Relaxed structures: P3221 SiO2(10-10) on I-42d AgInSe2(101)

3 cells of SiO2(10-10) on 2 of AgInSe2(101), with [1-213] along [11-1]; the film is strained by +3.8% and −0.4% in the plane and −0.9% along its normal. The learned potential PET-MAD placed the film on the substrate, for up to three pairs of terminations. DFT then relaxed up to 6 Å on each side of the interface, with the rest of the substrate held and the rest of the film rigid, and the same atoms of each slab alone.

The interface (20 Ag, 20 In, 90 O, 40 Se and 45 Si atoms), relaxed in r2SCAN+rVV10:
215
Lattice="-3.0641 6.639 0 -9.1924 -6.639 0 0 0 60.48" pbc="T T F"
Se -8.095 1.218 6.602
Se -1.967 1.218 6.602
Ag -6.25 -0.261 7.307
Ag -3.186 6.378 7.307
Ag -9.507 -4.095 8.029
Ag -6.442 2.544 8.029
Se -10.563 -1.578 8.373
Se -4.435 -1.578 8.373
In -9.094 0.571 8.87
In -2.965 0.571 8.87
Se -7.559 -4.095 9.697
Se -4.495 2.544 9.697
In -6.108 -2.016 10.333
In -3.044 4.623 10.333
Se -7.665 -0.053 10.976
Se -1.537 -0.053 10.976
Ag -9.192 -4.675 11.687
Ag -6.128 1.964 11.687
Se -10.757 -2.661 12.366
Se -4.629 -2.661 12.366
Ag -9.192 -0.648 13.046
Ag -3.064 -0.648 13.046
Se -7.66 -5.259 13.754
Se -4.596 1.38 13.754
In -6.128 -3.261 14.405
In -3.064 3.378 14.405
Se -7.628 -1.247 15.085
Se -4.564 5.392 15.085
In -9.192 -5.873 15.764
In -6.128 0.766 15.764
Se -7.66 2.764 16.415
Se -1.532 2.764 16.415
Ag -9.192 -1.846 17.123
Ag -3.064 -1.846 17.123
Se -10.757 0.167 17.803
Se -4.629 0.167 17.803
Ag -9.192 2.18 18.482
Ag -3.064 2.18 18.482
Se -7.66 -2.43 19.191
Se -4.596 4.209 19.191
In -6.128 -0.432 19.841
In -3.064 6.207 19.841
Se -7.628 1.581 20.521
Se -1.5 1.581 20.521
In -9.192 -3.045 21.201
In -6.128 3.594 21.201
Se -10.725 -1.046 21.851
Se -4.596 -1.046 21.851
Ag -9.192 0.982 22.56
Ag -3.064 0.982 22.56
Se -7.693 -3.644 23.239
Se -4.629 2.995 23.239
Ag -6.128 -1.63 23.919
Ag -3.064 5.009 23.919
Se -7.66 0.398 24.627
Se -1.532 0.398 24.627
In -9.192 -4.243 25.278
In -6.128 2.396 25.278
Se -10.692 -2.229 25.958
Se -4.564 -2.229 25.958
In -9.192 -0.216 26.637
In -3.064 -0.216 26.637
Se -7.66 -4.857 27.288
Se -4.596 1.782 27.288
Ag -6.255 -2.573 28.039
Ag -2.833 3.647 28.077
Se -1.542 -1.074 28.59
Ag -6.15 0.414 28.849
Se -8.238 -1.039 28.86
Ag -9.291 -5.661 29.126
Se -7.693 2.709 29.735
Se -10.426 -3.471 30.098
In -3.166 -1.929 30.476
Se -4.589 0.126 30.965
In -9.655 -1.405 31.531
In -2.881 1.864 31.555
In -6.211 -3.895 31.75
Se -8.055 -5.76 31.901
Se -7.052 -1.447 32.044
Se -4.205 4.077 32.098
O -5.071 -3.607 33.387
O -2.59 1.041 33.379
O -10.246 -1.616 33.481
O -9.209 -3.911 34.113
Si -8.667 -5.411 34.208
O -7.447 0.6 34.159
Si -6.887 -0.891 34.305
Si -4.834 3.743 34.274
O -2.5 -1.492 34.492
Si -7.43 2.179 34.52
Si -9.461 -2.379 34.628
Si -2.244 0.113 34.601
O -5.859 2.571 34.639
O -0.608 0.262 34.81
O -7.989 -1.798 35.032
O -5.452 -0.944 35.047
O -10.384 1.153 35.074
O -3.487 3.475 35.115
O -3.221 0.391 35.887
O -8.209 2.348 35.95
O -10.323 -2.326 35.992
Si -4.609 -0.343 36.326
Si -9.67 1.801 36.385
Si -2.647 3.958 36.412
O -7.546 -3.676 36.988
O -5.567 0.781 36.979
O -3.462 5.213 37.003
O -4.356 -1.523 37.416
O -9.537 0.626 37.476
O -2.487 2.811 37.535
O -7.88 -1.298 38.147
O -0.73 0.924 38.133
O -5.846 3.133 38.143
Si -7.893 -2.893 38.359
Si -5.855 1.538 38.367
Si -3.811 5.97 38.376
Si -3.444 -2.116 38.63
Si -8.551 0.097 38.63
Si -1.401 2.31 38.63
O -9.375 -3.293 38.873
O -2.226 -1.08 38.873
O -7.333 1.133 38.873
O -6.738 -3.313 39.42
O -4.696 1.113 39.42
O -2.653 5.539 39.42
O -4.291 -2.322 39.99
O -9.398 -0.109 39.99
O -2.249 2.104 39.99
Si -5.761 -2.704 40.556
Si -10.868 -0.491 40.556
Si -3.718 1.722 40.556
O -8.552 -5.82 41.146
O -6.509 -1.394 41.146
O -4.466 3.032 41.146
O -5.527 -3.803 41.711
O -10.634 -1.59 41.711
O -3.484 0.623 41.711
O -8.905 -3.501 42.312
O -6.862 0.925 42.312
O -4.819 5.351 42.312
Si -8.912 -5.096 42.542
Si -6.869 -0.67 42.542
Si -4.826 3.756 42.542
Si -9.573 -2.116 42.812
Si -2.423 0.097 42.812
Si -7.53 2.31 42.812
O -8.354 -1.08 43.055
O -1.204 1.133 43.055
O -6.311 3.346 43.055
O -7.76 -5.526 43.602
O -5.717 -1.1 43.602
O -3.674 3.326 43.602
O -10.42 -2.322 44.172
O -3.27 -0.109 44.172
O -8.377 2.104 44.172
Si -4.74 -0.491 44.738
Si -9.847 1.722 44.738
Si -2.697 3.935 44.738
O -7.53 -3.607 45.327
O -5.487 0.819 45.327
O -3.445 5.245 45.327
O -4.506 -1.59 45.892
O -9.613 0.623 45.892
O -2.463 2.836 45.892
O -7.884 -1.288 46.494
O -0.734 0.925 46.494
O -5.841 3.138 46.494
Si -7.89 -2.883 46.724
Si -5.847 1.543 46.724
Si -3.805 5.969 46.724
Si -3.444 -2.116 46.994
Si -8.551 0.097 46.994
Si -1.401 2.31 46.994
O -9.375 -3.293 47.236
O -2.226 -1.08 47.236
O -7.333 1.133 47.236
O -6.738 -3.313 47.784
O -4.696 1.113 47.784
O -2.653 5.539 47.784
O -4.296 -2.32 48.353
O -9.403 -0.107 48.353
O -2.253 2.106 48.353
Si -5.767 -2.691 48.916
Si -10.874 -0.478 48.916
Si -3.724 1.735 48.916
O -8.561 -5.81 49.5
O -6.519 -1.384 49.5
O -4.476 3.042 49.5
O -5.556 -3.762 50.103
O -10.662 -1.549 50.103
O -3.513 0.664 50.103
O -8.953 -3.488 50.613
O -1.803 -1.275 50.613
O -6.91 0.938 50.613
Si -8.945 -5.076 50.883
Si -6.902 -0.65 50.883
Si -4.859 3.776 50.883
Si -9.585 -2.116 51.174
Si -2.435 0.097 51.174
Si -7.542 2.31 51.174
O -8.36 -1.096 51.412
O -1.21 1.117 51.412
O -6.317 3.33 51.412
O -7.758 -5.401 51.956
O -5.715 -0.975 51.956
O -3.673 3.451 51.956
O -10.44 -2.368 52.53
O -3.291 -0.155 52.53
O -8.398 2.058 52.53
Si -6.888 -4.415 52.9
Si -4.846 0.011 52.9
Si -2.803 4.437 52.9
O -7.465 -3.421 53.88
O -5.422 1.005 53.88
O -3.379 5.431 53.88

The strained slab of P3221 SiO2(10-10) alone (90 O and 45 Si atoms), relaxed in r2SCAN+rVV10:
135
Lattice="-3.0641 6.639 0 -9.1924 -6.639 0 0 0 33.6" pbc="T T F"
O -5.544 -3.507 6.583
O -10.653 -1.298 6.582
O -3.497 0.92 6.583
O -9.418 -3.817 6.949
O -2.268 -1.604 6.948
O -7.377 0.609 6.949
Si -9.795 -2.231 7.437
Si -2.644 -0.017 7.437
Si -7.752 2.196 7.437
Si -9.113 -5.181 7.645
Si -7.072 -0.755 7.644
Si -5.028 3.671 7.643
O -8.216 -1.786 7.814
O -1.064 0.427 7.817
O -6.172 2.64 7.813
O -7.802 -5.465 8.46
O -5.762 -1.039 8.461
O -3.719 3.387 8.461
O -10.39 -2.514 8.97
O -3.241 -0.3 8.969
O -8.346 1.914 8.97
Si -4.702 -0.499 9.589
Si -9.807 1.714 9.589
Si -2.659 3.926 9.589
O -7.474 -3.616 10.191
O -5.432 0.81 10.191
O -3.389 5.236 10.191
O -4.524 -1.615 10.748
O -9.63 0.598 10.748
O -2.481 2.811 10.748
O -7.887 -1.3 11.338
O -0.737 0.913 11.338
O -5.844 3.126 11.338
Si -7.886 -2.897 11.573
Si -5.843 1.529 11.573
Si -3.801 5.955 11.573
Si -3.446 -2.128 11.847
Si -8.553 0.085 11.847
Si -1.403 2.298 11.847
O -9.377 -3.304 12.089
O -2.227 -1.091 12.089
O -7.334 1.122 12.089
O -6.74 -3.325 12.637
O -4.697 1.101 12.637
O -2.654 5.527 12.637
O -4.293 -2.334 13.206
O -9.4 -0.121 13.206
O -2.25 2.092 13.206
Si -5.763 -2.716 13.772
Si -10.87 -0.503 13.772
Si -3.72 1.71 13.772
O -8.553 -5.832 14.362
O -6.51 -1.406 14.362
O -4.468 3.02 14.362
O -5.529 -3.815 14.927
O -10.636 -1.602 14.927
O -3.486 0.611 14.927
O -8.907 -3.513 15.529
O -6.864 0.913 15.529
O -4.821 5.339 15.529
Si -8.913 -5.108 15.758
Si -6.87 -0.682 15.758
Si -4.827 3.744 15.758
Si -9.574 -2.128 16.028
Si -2.424 0.085 16.028
Si -7.531 2.298 16.028
O -8.355 -1.091 16.271
O -1.206 1.122 16.271
O -6.313 3.335 16.271
O -7.761 -5.538 16.818
O -5.718 -1.112 16.818
O -3.676 3.314 16.818
O -10.421 -2.334 17.388
O -3.272 -0.121 17.388
O -8.379 2.092 17.388
Si -4.741 -0.503 17.954
Si -9.848 1.71 17.954
Si -2.699 3.923 17.954
O -7.532 -3.619 18.544
O -5.489 0.807 18.544
O -3.446 5.233 18.544
O -4.507 -1.602 19.109
O -9.614 0.611 19.109
O -2.465 2.824 19.109
O -7.885 -1.3 19.71
O -0.736 0.913 19.71
O -5.842 3.126 19.71
Si -7.892 -2.895 19.94
Si -5.849 1.531 19.94
Si -3.806 5.957 19.94
Si -3.446 -2.128 20.21
Si -8.553 0.085 20.21
Si -1.403 2.298 20.21
O -9.377 -3.304 20.453
O -2.227 -1.091 20.453
O -7.334 1.122 20.453
O -6.74 -3.325 21
O -4.697 1.101 21
O -2.654 5.527 21
O -4.298 -2.332 21.57
O -9.405 -0.119 21.57
O -2.255 2.094 21.57
Si -5.769 -2.703 22.132
Si -10.876 -0.49 22.132
Si -3.726 1.723 22.132
O -8.563 -5.822 22.717
O -6.52 -1.396 22.717
O -4.477 3.03 22.717
O -5.557 -3.774 23.32
O -10.664 -1.561 23.32
O -3.514 0.652 23.32
O -8.955 -3.5 23.83
O -1.805 -1.287 23.83
O -6.912 0.926 23.83
Si -8.946 -5.088 24.099
Si -6.903 -0.662 24.099
Si -4.861 3.764 24.099
Si -9.586 -2.128 24.391
Si -2.437 0.085 24.391
Si -7.544 2.298 24.391
O -8.361 -1.108 24.628
O -1.211 1.105 24.628
O -6.318 3.318 24.628
O -7.76 -5.413 25.172
O -5.717 -0.987 25.172
O -3.674 3.439 25.172
O -10.442 -2.38 25.746
O -3.292 -0.167 25.746
O -8.399 2.046 25.746
Si -6.89 -4.427 26.117
Si -4.847 -0.001 26.117
Si -2.804 4.425 26.117
O -7.466 -3.433 27.096
O -5.424 0.993 27.096
O -3.381 5.42 27.096

The interface (20 Ag, 20 In, 90 O, 40 Se and 45 Si atoms), relaxed in r2SCAN+rVV10:
215
Lattice="-3.0641 6.639 0 -9.1924 -6.639 0 0 0 60.48" pbc="T T F"
Se -8.095 1.218 6.761
Se -1.967 1.218 6.761
Ag -6.25 -0.261 7.466
Ag -3.186 6.378 7.466
Ag -9.507 -4.095 8.188
Ag -6.442 2.544 8.188
Se -10.563 -1.578 8.531
Se -4.435 -1.578 8.531
In -9.094 0.571 9.029
In -2.965 0.571 9.029
Se -7.559 -4.095 9.856
Se -4.495 2.544 9.856
In -6.108 -2.016 10.492
In -3.044 4.623 10.492
Se -7.665 -0.053 11.135
Se -1.537 -0.053 11.135
Ag -9.192 -4.675 11.846
Ag -6.128 1.964 11.846
Se -10.757 -2.661 12.525
Se -4.629 -2.661 12.525
Ag -9.192 -0.648 13.205
Ag -3.064 -0.648 13.205
Se -7.66 -5.259 13.913
Se -4.596 1.38 13.913
In -6.128 -3.261 14.564
In -3.064 3.378 14.564
Se -7.628 -1.247 15.244
Se -4.564 5.392 15.244
In -9.192 -5.873 15.923
In -6.128 0.766 15.923
Se -7.66 2.764 16.574
Se -1.532 2.764 16.574
Ag -9.192 -1.846 17.282
Ag -3.064 -1.846 17.282
Se -10.757 0.167 17.962
Se -4.629 0.167 17.962
Ag -9.192 2.18 18.641
Ag -3.064 2.18 18.641
Se -7.66 -2.43 19.35
Se -4.596 4.209 19.35
In -6.128 -0.432 20
In -3.064 6.207 20
Se -7.628 1.581 20.68
Se -1.5 1.581 20.68
In -9.192 -3.045 21.36
In -6.128 3.594 21.36
Se -10.725 -1.046 22.01
Se -4.596 -1.046 22.01
Ag -9.192 0.982 22.719
Ag -3.064 0.982 22.719
Se -7.693 -3.644 23.398
Se -4.629 2.995 23.398
Ag -6.128 -1.63 24.078
Ag -3.064 5.009 24.078
Se -7.66 0.398 24.786
Se -1.532 0.398 24.786
In -9.192 -4.243 25.437
In -6.128 2.396 25.437
Se -10.692 -2.229 26.117
Se -4.564 -2.229 26.117
In -9.192 -0.216 26.796
In -3.064 -0.216 26.796
Se -7.66 -4.857 27.447
Se -4.596 1.782 27.447
Ag -3.069 3.796 28.095
Ag -6.266 -2.602 28.204
Se -1.422 -0.776 28.787
Se -8.123 -0.933 29
Ag -6.022 0.544 29.262
Ag -8.866 -5.522 29.702
Se -7.614 2.798 29.84
Se -10.579 -3.458 30.04
In -2.947 -1.922 30.541
Se -4.43 0.041 31.275
In -9.521 -1.562 31.414
In -2.761 1.842 31.706
In -5.848 -3.876 32.079
Se -10.777 0.833 32.124
Se -6.93 -1.444 32.197
Se -4.459 3.775 32.514
O -1.55 0.564 32.838
O -9.576 -2.47 33.377
O -7.371 2.298 33.356
Si -0.344 0.602 33.845
Si -5.937 2.67 33.918
Si -8.155 -2.087 33.987
O -7.185 -3.287 34.538
O -5.084 1.4 34.486
O -2.853 5.895 34.542
O -9.848 -4.986 35.047
O -8.194 -0.903 35.092
O -6.047 3.753 35.124
O -2.518 3.503 35.609
O -4.644 -0.92 35.688
O -9.688 1.189 35.759
Si -4.611 0.684 35.856
Si -2.586 5.084 35.921
Si -6.697 -3.861 35.97
Si -1.836 2.115 36.079
Si -4.019 -2.314 36.213
Si -9.087 -0.224 36.249
O -3.068 1.068 36.21
O -5.254 -3.329 36.452
O -10.363 -1.152 36.606
O -3.81 5.434 36.926
O -7.834 -3.394 37.016
O -5.679 1.1 37.017
O -8.127 0.008 37.518
O -1.088 2.26 37.511
O -3.17 -2.147 37.581
Si -8.826 -4.01 38.125
Si -6.687 0.45 38.108
Si -4.744 4.848 38.11
O -8.076 -5.32 38.706
O -5.96 -0.865 38.705
O -3.977 3.549 38.705
O -9.031 -2.897 39.269
O -1.882 -0.684 39.269
O -6.989 1.529 39.269
O -5.654 -3.199 39.871
O -10.761 -0.986 39.871
O -3.611 1.227 39.871
Si -5.647 -1.604 40.101
Si -10.754 0.609 40.101
Si -3.604 2.822 40.101
Si -10.093 -2.37 40.37
Si -2.943 -0.157 40.37
Si -8.05 2.056 40.37
O -4.162 -1.194 40.613
O -9.269 1.019 40.613
O -2.119 3.232 40.613
O -8.842 -5.599 41.16
O -6.799 -1.174 41.16
O -4.756 3.252 41.16
O -9.246 -2.164 41.73
O -2.096 0.049 41.73
O -7.203 2.262 41.73
Si -7.776 -1.783 42.296
Si -0.626 0.43 42.296
Si -5.733 2.643 42.296
O -7.028 -3.092 42.886
O -4.986 1.334 42.886
O -2.943 5.76 42.886
O -8.01 -0.684 43.451
O -0.86 1.529 43.451
O -5.967 3.742 43.451
O -4.632 -0.986 44.053
O -9.739 1.227 44.053
O -2.589 3.44 44.053
Si -6.669 -3.817 44.282
Si -4.626 0.609 44.282
Si -2.583 5.035 44.282
Si -3.965 -2.37 44.552
Si -9.072 -0.157 44.552
Si -1.922 2.056 44.552
O -5.183 -3.407 44.795
O -10.29 -1.194 44.795
O -3.14 1.019 44.795
O -7.82 -3.387 45.342
O -5.777 1.039 45.342
O -3.735 5.465 45.342
O -3.118 -2.164 45.912
O -8.224 0.049 45.912
O -1.075 2.262 45.912
Si -8.797 -3.996 46.478
Si -6.755 0.43 46.478
Si -4.712 4.856 46.478
O -8.05 -5.305 47.067
O -6.007 -0.879 47.067
O -3.964 3.547 47.067
O -9.031 -2.897 47.632
O -1.882 -0.684 47.632
O -6.989 1.529 47.632
O -5.654 -3.199 48.234
O -10.761 -0.986 48.234
O -3.611 1.227 48.234
Si -5.647 -1.604 48.464
Si -10.754 0.609 48.464
Si -3.604 2.822 48.464
Si -10.09 -2.374 48.734
Si -2.941 -0.162 48.734
Si -8.048 2.051 48.734
O -4.167 -1.19 48.993
O -9.274 1.024 48.993
O -2.124 3.236 48.993
O -8.844 -5.577 49.517
O -6.802 -1.151 49.517
O -4.759 3.275 49.517
O -9.222 -2.201 50.089
O -2.072 0.012 50.089
O -7.179 2.225 50.089
Si -7.754 -1.805 50.652
Si -0.604 0.408 50.652
Si -5.711 2.621 50.652
O -6.904 -3.005 51.284
O -4.861 1.421 51.284
O -2.818 5.847 51.284
O -8.09 -0.653 51.776
O -0.941 1.56 51.776
O -6.047 3.773 51.776
O -4.549 -0.839 52.443
O -9.656 1.374 52.443
O -2.506 3.587 52.443
Si -4.25 -2.353 52.554
Si -9.357 -0.139 52.554
Si -2.207 2.073 52.554
Si -6.873 -3.659 52.826
Si -4.83 0.767 52.826
Si -2.787 5.193 52.826
O -5.276 -3.28 53.274
O -10.383 -1.067 53.274
O -3.234 1.146 53.274
O -8.05 -3.293 53.723
O -6.007 1.133 53.723
O -3.964 5.559 53.723

The strained slab of P3221 SiO2(10-10) alone (90 O and 45 Si atoms), relaxed in r2SCAN+rVV10:
135
Lattice="-3.0641 6.639 0 -9.1924 -6.639 0 0 0 34.56" pbc="T T F"
O -2.054 -0.152 7.111
O -9.541 -2.594 7.628
O -7.479 1.859 7.583
Si -1.014 0.14 8.165
Si -6.234 2.279 8.328
Si -8.289 -2.159 8.352
O -6.974 -3.039 8.643
O -4.931 1.39 8.647
O -2.881 5.813 8.636
O -8.135 -0.788 9.182
O -0.999 1.405 9.162
O -6.084 3.655 9.158
O -4.609 -0.965 9.817
O -9.739 1.241 9.836
O -2.592 3.452 9.829
Si -6.643 -3.808 10.029
Si -4.609 0.624 10.039
Si -2.57 5.045 10.022
Si -3.986 -2.361 10.307
Si -9.108 -0.154 10.316
Si -1.948 2.058 10.296
O -5.201 -3.381 10.621
O -10.323 -1.171 10.631
O -3.169 1.047 10.632
O -5.815 1.049 11.049
O -7.836 -3.367 11.054
O -3.76 5.478 11.051
O -3.095 -2.184 11.637
O -8.213 0.029 11.647
O -1.046 2.245 11.622
Si -8.789 -3.99 12.207
Si -6.756 0.431 12.214
Si -4.702 4.861 12.21
O -8.03 -5.29 12.803
O -5.989 -0.868 12.802
O -3.947 3.558 12.804
O -9.03 -2.894 13.367
O -1.88 -0.681 13.367
O -6.987 1.532 13.367
O -5.652 -3.196 13.969
O -10.759 -0.983 13.969
O -3.609 1.23 13.969
Si -5.646 -1.602 14.199
Si -10.752 0.611 14.199
Si -3.603 2.824 14.199
Si -10.091 -2.368 14.469
Si -2.942 -0.155 14.469
Si -8.049 2.058 14.469
O -4.16 -1.192 14.712
O -9.267 1.021 14.712
O -2.118 3.234 14.712
O -8.84 -5.597 15.259
O -6.797 -1.171 15.259
O -4.755 3.255 15.259
O -9.244 -2.162 15.829
O -2.095 0.051 15.829
O -7.202 2.264 15.829
Si -7.774 -1.78 16.395
Si -0.625 0.433 16.395
Si -5.732 2.646 16.395
O -7.027 -3.09 16.984
O -4.984 1.336 16.984
O -2.941 5.762 16.984
O -8.009 -0.681 17.549
O -0.859 1.532 17.549
O -5.966 3.745 17.549
O -4.631 -0.983 18.151
O -9.738 1.23 18.151
O -2.588 3.443 18.151
Si -6.667 -3.815 18.381
Si -4.624 0.611 18.381
Si -2.581 5.037 18.381
Si -3.963 -2.368 18.651
Si -9.07 -0.155 18.651
Si -1.92 2.058 18.651
O -5.182 -3.405 18.893
O -10.289 -1.192 18.893
O -3.139 1.021 18.893
O -7.819 -3.384 19.441
O -5.776 1.042 19.441
O -3.733 5.468 19.441
O -3.116 -2.162 20.011
O -8.223 0.051 20.011
O -1.073 2.264 20.011
Si -8.796 -3.993 20.576
Si -6.753 0.433 20.576
Si -4.71 4.859 20.576
O -8.048 -5.303 21.166
O -6.005 -0.877 21.166
O -3.963 3.549 21.166
O -9.03 -2.894 21.731
O -1.88 -0.681 21.731
O -6.987 1.532 21.731
O -5.652 -3.196 22.333
O -10.759 -0.983 22.333
O -3.609 1.23 22.333
Si -5.646 -1.602 22.562
Si -10.752 0.611 22.562
Si -3.603 2.824 22.562
Si -10.089 -2.372 22.832
Si -2.939 -0.159 22.832
Si -8.046 2.054 22.832
O -4.166 -1.187 23.092
O -9.273 1.026 23.092
O -2.123 3.239 23.092
O -8.843 -5.574 23.616
O -6.8 -1.148 23.616
O -4.757 3.278 23.616
O -9.22 -2.199 24.187
O -2.071 0.014 24.187
O -7.178 2.227 24.187
Si -7.752 -1.803 24.75
Si -0.603 0.41 24.75
Si -5.709 2.623 24.75
O -6.902 -3.003 25.383
O -4.859 1.423 25.383
O -2.817 5.849 25.383
O -8.089 -0.65 25.874
O -0.939 1.563 25.874
O -6.046 3.776 25.874
O -4.548 -0.836 26.542
O -9.655 1.377 26.542
O -2.505 3.59 26.542
Si -4.248 -2.35 26.653
Si -9.355 -0.137 26.653
Si -2.205 2.076 26.653
Si -6.871 -3.657 26.925
Si -4.829 0.769 26.925
Si -2.786 5.195 26.925
O -5.275 -3.278 27.372
O -10.382 -1.065 27.372
O -3.232 1.148 27.372
O -8.048 -3.29 27.821
O -6.005 1.136 27.821
O -3.963 5.562 27.821

The interface (20 Ag, 20 In, 90 O, 40 Se and 45 Si atoms), relaxed in r2SCAN+rVV10:
215
Lattice="-3.0641 6.639 0 -9.1924 -6.639 0 0 0 60.48" pbc="T T F"
Se -10.577 -1.464 6.67
Se -4.449 -1.464 6.67
Se -7.699 -3.959 7.581
Se -4.635 2.68 7.581
In -9.591 0.447 7.957
In -3.463 0.447 7.957
In -6.147 -2.094 8.481
In -3.083 4.545 8.481
Se -7.48 0.036 9.331
Se -1.351 0.036 9.331
Ag -8.964 -4.461 9.814
Ag -5.9 2.178 9.814
Se -10.789 -2.676 10.565
Se -4.661 -2.676 10.565
Ag -9.208 -0.668 11.208
Ag -3.079 -0.668 11.208
Se -7.66 -5.259 11.965
Se -4.596 1.38 11.965
In -6.128 -3.261 12.616
In -3.064 3.378 12.616
Se -7.628 -1.247 13.296
Se -4.564 5.392 13.296
In -9.192 -5.873 13.975
In -6.128 0.766 13.975
Se -7.66 2.764 14.626
Se -1.532 2.764 14.626
Ag -9.192 -1.846 15.334
Ag -3.064 -1.846 15.334
Se -10.757 0.167 16.014
Se -4.629 0.167 16.014
Ag -9.192 2.18 16.694
Ag -3.064 2.18 16.694
Se -7.66 -2.43 17.402
Se -4.596 4.209 17.402
In -6.128 -0.432 18.053
In -3.064 6.207 18.053
Se -7.628 1.581 18.732
Se -1.5 1.581 18.732
In -9.192 -3.045 19.412
In -6.128 3.594 19.412
Se -10.725 -1.046 20.063
Se -4.596 -1.046 20.063
Ag -9.192 0.982 20.771
Ag -3.064 0.982 20.771
Se -7.693 -3.644 21.451
Se -4.629 2.995 21.451
Ag -6.128 -1.63 22.13
Ag -3.064 5.009 22.13
Se -7.66 0.398 22.839
Se -1.532 0.398 22.839
In -9.192 -4.243 23.489
In -6.128 2.396 23.489
Se -10.692 -2.229 24.169
Se -4.564 -2.229 24.169
In -9.192 -0.216 24.848
In -3.064 -0.216 24.848
Se -7.66 -4.857 25.499
Se -4.596 1.782 25.499
Ag -6.128 -2.828 26.208
Ag -3.064 3.811 26.208
Se -7.693 -0.815 26.887
Se -1.565 -0.815 26.887
Ag -9.192 -5.441 27.567
Ag -6.128 1.198 27.567
Se -7.585 3.231 28.314
Se -1.856 3.026 28.436
In -9.294 -1.833 28.663
In -3.303 -1.179 28.787
Se -10.619 0.379 29.406
Se -4.538 0.847 29.733
In -6.271 -4.195 30.235
Se -7.351 -1.906 30.364
Ag -9.333 -6.216 31.298
In -3.344 2.611 31.378
Ag -7.005 3.659 31.721
Se -4.841 4.992 31.734
Se -10.012 -3.731 31.835
Ag -5.296 -0.532 31.828
Ag -9.332 -1.068 31.89
Se -7.546 1.166 31.915
O -5.803 -2.456 32.951
O -11.128 -0.594 33.036
O -3.993 1.44 32.981
Si -9.475 -3.965 34.066
O -7.694 -0.997 34.097
Si -7.449 0.594 34.134
Si -5.261 4.854 34.14
Si -6.764 -2.35 34.2
O -5.517 3.277 34.153
O -9.639 -5.537 34.3
O -7.944 -3.499 34.322
Si -4.722 1.867 34.337
Si -11.851 -0.284 34.394
O -5.946 0.844 34.701
O -3.852 5.27 34.773
O -3.487 -1.134 34.89
O -10.587 -3.261 35.021
O -8.622 1.226 35.038
O -5.879 -2.256 35.577
O -3.716 2.075 35.582
O -10.89 -0.133 35.69
Si -4.442 -1.738 36.113
Si -9.498 0.483 36.198
Si -2.336 2.687 36.164
O -8.627 -0.734 36.798
O -1.516 1.462 36.808
O -6.667 3.678 36.774
O -4.677 -0.609 37.254
O -9.754 1.612 37.312
O -2.634 3.806 37.283
O -8.37 -3.103 37.946
O -6.317 1.331 37.949
O -4.284 5.749 37.957
Si -8.35 -1.509 38.176
Si -1.202 0.703 38.182
Si -6.317 2.929 38.163
Si -7.699 -4.491 38.438
Si -5.656 -0.065 38.438
Si -3.613 4.36 38.438
O -8.917 -5.528 38.681
O -6.875 -1.102 38.681
O -4.832 3.324 38.681
O -9.512 -1.082 39.228
O -2.362 1.131 39.228
O -7.469 3.344 39.228
O -6.852 -4.285 39.798
O -4.809 0.141 39.798
O -2.766 4.567 39.798
Si -10.489 -1.691 40.363
Si -3.339 0.522 40.363
Si -8.446 2.735 40.363
O -9.741 -3 40.953
O -2.591 -0.787 40.953
O -7.698 1.426 40.953
O -5.616 -2.805 41.518
O -10.723 -0.592 41.518
O -3.573 1.621 41.518
O -9.388 -5.32 42.12
O -7.345 -0.894 42.12
O -5.302 3.532 42.12
Si -9.381 -3.725 42.35
Si -2.232 -1.512 42.35
Si -7.338 0.701 42.35
Si -6.678 -2.278 42.619
Si -11.784 -0.065 42.619
Si -4.635 2.147 42.619
O -7.896 -3.315 42.862
O -5.853 1.111 42.862
O -3.811 5.537 42.862
O -10.533 -3.295 43.409
O -3.383 -1.082 43.409
O -8.49 1.131 43.409
O -5.83 -2.072 43.979
O -10.937 0.141 43.979
O -3.788 2.354 43.979
Si -4.361 -1.691 44.545
Si -9.467 0.522 44.545
Si -2.318 2.735 44.545
O -8.72 -0.787 45.135
O -1.57 1.426 45.135
O -6.677 3.639 45.135
O -4.595 -0.592 45.7
O -9.701 1.621 45.7
O -2.552 3.834 45.7
O -8.366 -3.107 46.302
O -6.324 1.319 46.302
O -4.281 5.745 46.302
Si -8.36 -1.512 46.531
Si -1.21 0.701 46.531
Si -6.317 2.914 46.531
Si -7.699 -4.491 46.801
Si -5.656 -0.065 46.801
Si -3.613 4.36 46.801
O -8.917 -5.528 47.044
O -6.875 -1.102 47.044
O -4.832 3.324 47.044
O -9.512 -1.082 47.591
O -2.362 1.131 47.591
O -7.469 3.344 47.591
O -6.847 -4.287 48.161
O -4.804 0.138 48.161
O -2.762 4.564 48.161
Si -10.483 -1.704 48.724
Si -3.333 0.509 48.724
Si -8.44 2.722 48.724
O -9.731 -3.011 49.308
O -2.582 -0.798 49.308
O -7.689 1.415 49.308
O -5.588 -2.846 49.911
O -10.694 -0.633 49.911
O -3.545 1.58 49.911
O -9.34 -5.332 50.421
O -7.297 -0.906 50.421
O -5.254 3.519 50.421
Si -9.348 -3.745 50.691
Si -2.198 -1.532 50.691
Si -7.305 0.681 50.691
Si -6.665 -2.279 50.982
Si -11.772 -0.066 50.982
Si -4.622 2.147 50.982
O -7.891 -3.298 51.22
O -5.848 1.128 51.22
O -3.805 5.554 51.22
O -10.535 -3.42 51.763
O -3.385 -1.207 51.763
O -8.492 1.006 51.763
O -5.81 -2.027 52.337
O -10.916 0.186 52.337
O -3.767 2.399 52.337
Si -4.255 -2.193 52.708
Si -9.361 0.02 52.708
Si -2.212 2.233 52.708
O -8.785 -0.974 53.688
O -1.635 1.239 53.688
O -6.742 3.452 53.688
